Tetragonal SrLa2 from first principles

SrLa2 was derived from MgLa2 (I4/mmm; itself a constructed crystal) by replacing Mg by Sr.

The DFT code relaxed the cell in PBEsol, with the DFT code's soft PAW datasets, plane waves to 420 eV, Gaussian smearing of 0.1 eV. A copy was also relaxed with the machine-learned potential PET-OMat-S.

Computing times, on virtual CPUs of a shared Intel Xeon server
Method | k-points | One run
PBEsol | 10×10×10 | 51 s on 1 CPU
r2SCAN | 10×10×10 | 57 s on 1 CPU
HSE06 | 8×8×8 | 66 s on 4 CPUs
PET-OMat-S | n/a | under 1 s on 1 CPU
One run is the wall time to compute the 3-atom cell from scratch, at fixed geometry with those k-points, plus any analysis of its bands, orbitals and charges, which differs between methods.

The cell's proportions changed by 42% as it relaxed. The plasma energy is the unscreened one, from the bands' slopes on the Fermi surface, which was sampled on a fine grid of its own, and not on the k-mesh. It is not the plasmon's energy, which is shifted by transitions between bands. Among metals that have been measured, Drude fits to optical data mostly come within 10% of such values for simple and noble metals. They are up to about 40% lower for transition metals and their compounds, and lower still for strongly correlated ones. The mean over directions is a root mean square, and can be far from the value in any one direction: here the values in the basal plane and along c differ by a factor of up to 1.9. The resistivity is only the part that phonons cause in a perfect, ordered crystal, by the Boltzmann equation with harmonic phonons and no thermal expansion. In tests, half of 74 compounds measured 1.1 to 2 times r2SCAN's value, or 1.2 to 2.1 times PBEsol's, in part from their defects. A quarter measured more, carbides often several times as much, and a few about a third less than was computed. With a mean free path under about 3 nm a real metal's resistivity begins to saturate. That is left out, and may be why PBEsol puts titanium's and vanadium's about 25% high. The mean over directions is the inverse of the mean conductivity, and is near a polycrystal's value.

The crystal is tetragonal (I4/mmm). Its primitive cell in POSCAR format:
SrLa2
1.0
0 -3.736 0
-3.736 0 0
1.868 -1.868 -8.3567
Sr La
1 2
Direct
0 0 0
0.3204 0.6796 0.3591
0.6796 0.3204 0.6409

At 0 K, PBEsol finds no imaginary vibration in a supercell of 192 atoms, though r2SCAN in a DFT program finds an imaginary vibration in a supercell of 192 atoms, which may only come from too few k-points. In PBEsol it is unstable against its elements.

Property | Method and value
Formation energy (eV/atom) | PBEsol gives 0.077, PET-OMat-S gives 0.065
Volume per atom (Å³) | PBEsol gives 38.88, PET-OMat-S gives 42.01
Resistivity from phonons at 300 K (mean over directions), in μΩ cm | PBEsol gives 87.3
Drude plasma energy (mean over directions), in eV | PBEsol gives 2.93

It has no band gap in PBEsol, and the states at the Fermi level are mainly La d. It has none in HSE06 either.